Relaxed structures from a DFT study of an O vacancy near the interface of amorphous Al2O3 on amorphous InGaZnO4

They can include metastable forms and reference structures, such as a clean host or a free molecule. Learned potentials proposed many of the starting structures, and made any amorphous part.

A reaction's end (Al52Ga20H2In20O157Zn20, charge +2), relaxed in HSE06:
271
Lattice="11 0 0 0 11 0 0 0 25.6374" pbc="T T T"
O 7.522 9.466 0.225
O 0.252 9.894 0.232
Ga 8.299 3.714 0.275
In 2.538 3.89 0.446
Zn 6.917 0.251 0.689
Zn 3.532 0.541 0.689
O 5.663 7.185 0.65
Ga 5.753 5.305 0.976
In 9.364 9.077 1.005
O 8.949 5.293 1.074
In 10.913 6.123 1.139
In 3.549 7.505 1.062
O 1.37 7.686 1.128
O 5.861 3.23 1.15
O 3.864 5.29 1.373
O 9.054 2.631 1.599
Zn 10.959 2.878 1.598
O 3.316 9.819 1.636
O 0.383 0.952 1.712
O 3.072 2.216 1.678
Zn 1.426 9.614 1.826
O 0.881 4.46 2.181
O 5.852 0.385 2.399
O 8.743 10.594 2.438
O 9.55 7.559 2.501
Ga 5.812 2.214 2.617
O 6.301 5.498 2.839
Zn 8.403 5.795 2.915
Ga 10.32 0.288 3.029
O 4.152 7.599 3.077
Zn 4.38 4.784 3.251
Ga 2.836 2.039 3.475
Zn 8.845 2.86 3.486
O 0.34 9.72 3.49
In 4.195 9.824 3.526
O 0.893 6.712 3.732
O 7.105 2.242 3.939
O 4.574 2.857 3.893
Ga 10.608 8 3.949
Ga 1.119 4.864 3.991
O 9.437 4.561 4.144
In 7.27 10.873 4.061
O 2.916 0.383 4.205
In 5.938 7.189 4.205
Zn 2.7 7.137 4.274
O 5.999 9.252 4.282
O 1.59 2.992 4.407
O 10.083 1.429 4.458
O 3.021 5.208 4.537
O 7.805 6.739 5.007
Zn 1.531 10.24 5.012
O 2.867 8.852 5.11
O 8.611 10.031 5.449
Ga 5.763 2.478 5.497
Zn 0.021 2.923 5.702
O 6.383 0.775 5.82
O 10.46 8.06 5.758
In 8.424 4.822 5.923
O 0.732 4.871 5.927
O 4.924 6.866 6.043
O 6.486 4.065 6.204
In 2.683 3.962 6.275
In 9.63 0.543 6.374
O 4.117 2.344 6.538
In 8.484 8.151 6.473
O 9.308 2.812 6.747
Zn 0.212 6.538 6.712
O 0.67 10.727 6.684
In 3.775 8.309 6.915
Zn 2.754 0.924 7.057
Zn 5.346 5.373 7.144
O 1.373 2.453 7.159
O 4.091 10.38 7.265
O 9.28 6.143 7.357
O 1.648 7.712 7.585
In 6.362 10.842 7.618
O 7.038 8.819 7.809
Ga 0.732 9.339 7.903
O 3.825 4.478 7.953
O 8.457 0.48 8.098
In 8.104 2.597 8.543
Ga 4.389 2.717 8.495
O 6.09 1.917 8.579
H 7.456 4.421 8.692
O 10.085 9.065 8.698
In 0.45 2.928 8.951
O 4.239 8.311 9.004
O 3.31 1.164 9.082
Zn 8.896 5.424 9.123
O 5.757 6.041 9.149
H 6.553 5.483 9.24
Ga 3.885 10.213 9.153
O 1.971 9.713 9.315
Zn 2.148 7.598 9.55
O 0.033 1.005 9.562
O 9.653 3.691 9.599
In 6.303 8.215 9.669
O 5.703 10.427 9.716
In 9.374 10.913 9.948
O 1.81 3.891 10.075
Zn 1.711 0.395 10.224
O 8.268 7.015 10.182
Ga 9.933 7.916 10.186
O 4.557 3.406 10.312
O 0.379 6.829 10.337
Ga 4.516 5.248 10.445
Zn 6.138 1.27 10.512
O 8.109 1.516 10.548
O 3.155 6.495 10.742
Ga 2.965 2.947 11.242
O 9.703 9.376 11.326
In 1.202 5.296 11.618
O 2.206 1.381 11.745
In 9.205 2.779 11.817
O 3.371 9.404 11.85
O 5.443 5.977 11.924
Ga 4.218 7.582 11.946
O 5.898 8.529 11.889
Zn 7.555 6.278 12.005
O 5.25 1.263 12.201
O 10.963 3.673 12.269
O 2.984 4.318 12.426
O 8.151 4.523 12.364
Zn 4.963 10.383 12.444
O 10.15 1.058 12.811
Ga 0.966 1.252 13.102
Ga 9.801 8.949 13.131
O 8.283 7.775 13.186
O 0.552 8.266 13.403
Ga 2.293 9.114 13.36
Zn 4.396 4.968 13.481
O 3.317 7.367 13.501
O 0.644 5.605 13.633
Ga 5.956 2.065 13.67
O 7.816 2.189 13.726
Ga 6.69 8.464 13.763
O 1.542 10.738 13.95
O 5.915 3.869 13.97
Al 7.782 4.083 14.043
Al 0.089 4 14.076
O 6.224 10.208 14.051
O 1.08 2.558 14.322
Al 0.658 6.977 14.648
O 9.495 9.93 14.621
In 9.305 1.057 14.812
O 9.455 3.817 14.826
O 7.491 5.603 15.017
O 3.14 9.236 15.106
O 5.765 7.629 15.21
O 5.328 1.478 15.345
Al 3.676 7.52 15.335
O 4.165 5.716 15.355
O 10.211 7.232 15.596
O 2.001 6.782 15.723
Al 1.983 10.435 15.697
Al 6.17 10.948 15.666
O 3.098 3.428 15.842
Al 5.866 5.706 15.838
Al 1.433 2.536 16.085
O 0.68 4.278 16.072
Al 2.464 5.064 16.096
Al 8.646 6.498 16.07
Al 9.857 8.967 16.085
O 7.81 0.326 16.207
O 2.272 1.015 16.313
O 10.55 1.881 16.42
Al 4.613 2.773 16.416
O 8.212 8.255 16.374
O 0.492 9.656 16.382
Al 9.838 3.573 16.657
O 5.782 4.105 16.756
O 5.539 9.761 16.79
Al 6.536 8.239 16.935
O 8.1 2.795 17.232
O 8.937 5.134 17.188
O 3.972 7.669 17.292
O 6.68 6.409 17.35
Al 7.307 4.3 17.621
O 2.739 10.164 17.677
Al 7.907 1.145 17.775
O 4.316 1.94 17.924
O 2.521 5.226 17.86
Al 4.204 9.314 17.85
Al 2.648 1.065 18.146
O 1.545 2.587 18.059
Al 0.995 9.583 18.096
Al 2.746 6.885 18.342
O 10.331 3.511 18.489
Al 1.161 4.312 18.643
O 1.385 7.951 18.578
O 10.197 9.093 18.553
O 6.496 0.536 18.65
O 9.343 0.805 18.737
Al 10.902 1.794 18.659
O 6.739 8.502 18.715
O 0.887 0.21 18.835
O 0.123 5.748 18.898
Al 7.21 6.787 19.141
Al 9.465 5.049 19.207
O 7.466 4.741 19.322
O 8.947 6.831 19.316
Al 10.699 7.438 19.278
Al 5.127 1.513 19.468
O 4.554 9.353 19.633
Al 9.486 10.299 19.649
Al 6.386 9.972 19.794
O 3.355 0.891 19.877
O 3.476 6.74 19.946
O 1.89 4.245 20.343
O 5.962 6.394 20.35
O 0.459 1.916 20.453
O 5.981 2.808 20.456
O 8 10.175 20.505
Al 0.975 0.199 20.724
Al 4.852 7.77 20.735
Al 6.156 4.627 20.774
O 5.576 0.358 20.883
O 9.771 4.705 20.936
O 2.072 9.764 20.856
Al 3.761 10.479 20.941
O 0.099 7.479 21.006
Al 2.956 5.48 21.057
O 10.447 10.369 21.081
Al 1.309 3.006 21.473
O 6.201 8.791 21.46
O 4.382 4.583 21.65
Al 6.59 1.666 21.808
Al 0.055 5.78 21.8
Al 1.661 8.169 21.763
O 3.612 8.233 22.003
O 1.823 6.283 22.146
Al 7.595 9.623 22.13
O 8.255 2.341 22.238
O 7.191 4.852 22.286
Al 8.871 4.184 22.375
O 0.993 0.462 22.543
O 2.688 2.453 22.51
O 0.442 3.981 22.627
O 3.867 10.936 22.754
Al 4.142 3.364 22.909
Al 10.608 10.229 22.863
O 7.001 0.109 23.017
O 9.058 9.074 22.988
O 5.596 2.377 23.131
O 9.787 5.926 23.089
Al 2.466 0.845 23.304
O 0.764 8.847 23.275
O 5.036 6.458 23.644
Al 4.133 7.914 23.628
Al 6.586 5.767 23.673
Al 9.277 7.454 23.743
Al 5.35 10.839 23.73
Al 8.679 1.692 23.844
O 9.989 0.523 24.183
O 9.314 3.52 24.194
O 7.578 7.166 24.188
O 5.335 9.133 24.245
Al 0.089 3.932 24.309
O 4.06 3.48 24.685
O 2.82 8.027 24.778
O 2.143 0.529 24.97
Al 5.704 2.617 25.01
Al 1.025 8.377 25.003
O 6.705 4.616 25.064
O 5.186 0.799 25.24
O 7.493 1.954 25.163
O 0.993 5.124 25.223
O 10.254 7.648 25.222
Al 6.525 8.21 25.172
O 0.596 2.575 25.328
Al 0.428 0.73 25.475

A reaction's end (Al52Ga20H2In20O157Zn20, charge +2), relaxed in HSE06:
271
Lattice="11 0 0 0 11 0 0 0 25.6374" pbc="T T T"
O 7.49 9.489 0.239
O 0.237 9.871 0.206
Ga 8.259 3.697 0.311
In 2.484 3.869 0.464
Zn 6.961 0.311 0.729
Zn 3.504 0.569 0.684
O 5.637 7.201 0.666
Ga 5.721 5.304 0.967
In 9.347 9.043 0.959
O 8.926 5.252 1.145
In 3.525 7.476 1.059
O 1.357 7.682 1.125
O 5.871 3.248 1.164
In 10.904 6.099 1.16
O 3.824 5.287 1.345
Zn 10.926 2.845 1.592
O 0.348 0.917 1.692
O 2.988 2.183 1.686
O 9.001 2.589 1.653
O 3.308 9.895 1.724
Zn 1.415 9.61 1.792
O 0.852 4.43 2.158
O 8.773 10.504 2.434
O 6.121 0.581 2.523
O 9.534 7.556 2.48
Ga 5.935 2.398 2.744
O 6.24 5.494 2.815
Ga 10.327 0.23 3.019
Zn 8.376 5.808 2.951
O 4.073 7.577 3.09
Zn 4.248 4.761 3.222
Ga 2.861 2.038 3.499
Zn 8.93 2.828 3.544
O 0.37 9.685 3.499
In 4.091 9.759 3.631
O 0.81 6.634 3.698
O 4.526 2.889 3.862
Ga 10.585 7.976 3.939
Ga 0.837 4.779 4.048
In 7.311 10.681 4.029
O 7.095 2.902 4.104
O 9.738 4.513 4.162
Zn 2.595 7.064 4.242
In 5.898 7.1 4.177
O 1.501 2.959 4.311
O 5.932 9.184 4.298
O 2.938 0.427 4.424
O 10.007 1.33 4.464
O 2.953 5.186 4.562
O 7.846 6.576 4.878
O 2.823 8.772 5.144
Zn 1.493 10.186 5.062
O 8.632 9.867 5.396
Ga 6.025 2.573 5.636
Zn 0.264 2.601 5.716
O 10.457 7.963 5.748
O 6.696 0.844 5.776
In 8.705 4.769 5.935
O 0.742 4.85 6.079
O 5.028 6.748 6.059
In 2.772 4.097 6.343
In 9.592 0.398 6.381
In 8.465 8.011 6.418
O 4.361 2.477 6.506
O 6.947 3.914 6.74
O 0.578 10.663 6.668
Zn 3.073 0.975 6.801
Zn 0.274 6.553 6.796
O 9.676 2.679 6.893
In 3.853 8.226 6.882
O 1.638 2.442 7.141
O 4.248 10.349 7.144
Zn 5.64 5.422 7.327
O 9.185 6.17 7.406
In 6.415 10.758 7.541
O 1.681 7.724 7.627
O 7.037 8.731 7.72
O 3.999 4.552 7.965
Ga 0.793 9.361 7.957
O 8.429 0.404 8.088
In 8.065 2.516 8.43
Ga 4.435 2.75 8.525
O 6.108 1.9 8.631
In 0.196 3.102 8.688
O 10.163 9.119 8.787
O 3.427 1.147 8.942
O 4.283 8.309 8.921
Zn 8.362 5.612 9.14
Ga 3.943 10.226 9.066
O 6.205 5.956 9.16
O 2.053 9.821 9.277
O 10.981 1.178 9.431
O 9.269 3.905 9.368
Zn 2.268 7.6 9.575
In 6.353 8.153 9.639
O 5.766 10.36 9.646
Zn 1.74 0.646 9.95
O 1.535 3.994 9.953
In 9.467 10.928 9.963
O 4.41 3.474 10.305
Ga 4.804 5.3 10.301
O 8.324 7.178 10.305
Ga 10.014 7.978 10.28
H 6.632 3.604 10.443
O 0.504 6.962 10.433
Zn 6.211 1.135 10.51
O 8.167 1.471 10.528
O 3.382 6.48 10.63
H 7.013 3.942 10.999
Ga 2.764 3.14 11.134
O 9.783 9.445 11.406
O 2.138 1.494 11.606
In 1.025 5.325 11.636
O 3.394 9.34 11.827
In 9.132 2.711 11.892
Ga 4.27 7.527 11.941
O 5.928 8.504 11.912
O 5.521 5.931 11.95
Zn 7.597 6.33 12.085
O 5.293 1.192 12.168
O 10.894 3.631 12.265
O 8.198 4.556 12.424
O 2.771 4.379 12.456
Zn 4.949 10.333 12.45
O 10.138 1.016 12.832
Ga 0.972 1.263 13.017
Ga 9.817 9.014 13.21
O 8.318 7.809 13.266
Ga 2.294 9.072 13.312
Zn 4.329 4.946 13.398
O 3.318 7.316 13.471
O 0.547 8.275 13.456
Ga 5.923 2.041 13.639
O 0.426 5.626 13.645
O 7.79 2.175 13.698
Ga 6.692 8.465 13.783
O 5.871 3.849 13.932
O 1.601 10.755 13.854
Al 0.035 3.973 14.091
Al 7.744 4.069 14.063
O 6.214 10.2 14.065
O 1.016 2.515 14.315
Al 0.6 6.975 14.684
O 9.508 9.946 14.731
In 9.31 1.061 14.839
O 9.409 3.733 14.86
O 7.478 5.587 15.03
O 3.13 9.211 15.071
O 5.741 7.607 15.21
O 5.303 1.467 15.321
O 4.142 5.686 15.332
Al 3.656 7.493 15.304
Al 1.978 10.441 15.604
O 1.986 6.749 15.692
O 10.21 7.244 15.706
Al 6.154 10.946 15.667
O 3.075 3.403 15.823
Al 5.837 5.693 15.818
O 0.661 4.257 16.048
Al 1.417 2.515 16.071
Al 2.456 5.043 16.079
Al 8.626 6.507 16.085
O 7.78 0.361 16.212
Al 9.855 8.975 16.226
O 2.263 0.993 16.293
O 0.541 9.652 16.349
Al 4.598 2.76 16.393
O 8.171 8.251 16.38
O 10.545 1.864 16.477
Al 9.813 3.557 16.679
O 5.766 4.088 16.732
O 5.528 9.752 16.789
Al 6.502 8.217 16.929
O 8.921 5.13 17.195
O 8.08 2.805 17.27
O 3.949 7.66 17.285
O 6.65 6.382 17.352
Al 7.275 4.317 17.618
O 2.767 10.179 17.707
Al 7.88 1.151 17.786
O 2.503 5.213 17.846
O 4.314 1.935 17.911
Al 4.206 9.299 17.856
O 1.546 2.573 18.048
Al 1.041 9.592 18.048
Al 2.655 1.058 18.127
Al 2.725 6.873 18.332
O 10.15 9.088 18.417
O 10.331 3.508 18.494
Al 10.889 1.774 18.617
Al 1.148 4.295 18.637
O 1.367 7.956 18.561
O 6.476 0.527 18.659
O 9.32 0.794 18.731
O 6.699 8.482 18.715
O 0.863 0.186 18.82
O 0.114 5.743 18.883
Al 7.186 6.773 19.142
Al 9.449 5.049 19.186
Al 10.686 7.433 19.232
O 7.438 4.751 19.324
O 8.931 6.838 19.293
Al 5.113 1.514 19.467
O 4.542 9.348 19.645
Al 9.474 10.274 19.605
Al 6.37 9.962 19.792
O 3.346 0.902 19.876
O 3.446 6.732 19.943
O 1.867 4.233 20.341
O 0.443 1.897 20.433
O 5.935 6.391 20.36
O 5.96 2.81 20.466
O 7.995 10.142 20.487
Al 0.96 0.184 20.699
Al 4.829 7.768 20.736
Al 6.136 4.627 20.783
O 5.566 0.357 20.887
O 9.741 4.714 20.917
O 2.074 9.765 20.856
Al 3.757 10.493 20.938
O 0.084 7.486 20.966
O 10.444 10.319 21.037
Al 2.931 5.47 21.058
Al 1.274 2.992 21.464
O 6.18 8.787 21.469
O 4.354 4.578 21.671
Al 1.647 8.161 21.742
Al 6.569 1.669 21.817
Al 0.022 5.787 21.767
O 3.587 8.205 22.008
O 1.782 6.271 22.134
Al 7.576 9.625 22.122
O 8.235 2.351 22.243
O 7.172 4.857 22.291
Al 8.86 4.196 22.372
O 0.963 0.444 22.526
O 2.651 2.45 22.518
O 0.381 3.955 22.614
Al 10.589 10.21 22.833
O 3.856 10.938 22.759
Al 4.111 3.353 22.927
O 6.989 0.112 23.016
O 9.041 9.071 22.981
O 5.567 2.36 23.15
O 9.755 5.929 23.061
Al 2.436 0.83 23.291
O 0.742 8.825 23.258
Al 4.12 7.922 23.631
Al 6.571 5.774 23.679
O 5.02 6.464 23.672
Al 9.255 7.449 23.731
Al 5.339 10.853 23.747
Al 8.666 1.703 23.844
O 9.966 0.515 24.17
O 9.285 3.528 24.218
O 7.561 7.177 24.206
O 5.315 9.143 24.247
Al 0.063 3.92 24.305
O 4.029 3.458 24.708
O 2.809 8.044 24.787
O 2.121 0.511 24.959
Al 5.678 2.611 25.034
Al 1.007 8.357 24.985
O 6.689 4.627 25.067
O 7.482 1.96 25.17
O 0.963 5.119 25.208
O 10.241 7.616 25.209
Al 6.499 8.226 25.182
O 5.185 0.791 25.281
O 0.562 2.557 25.322
Al 0.402 0.711 25.453
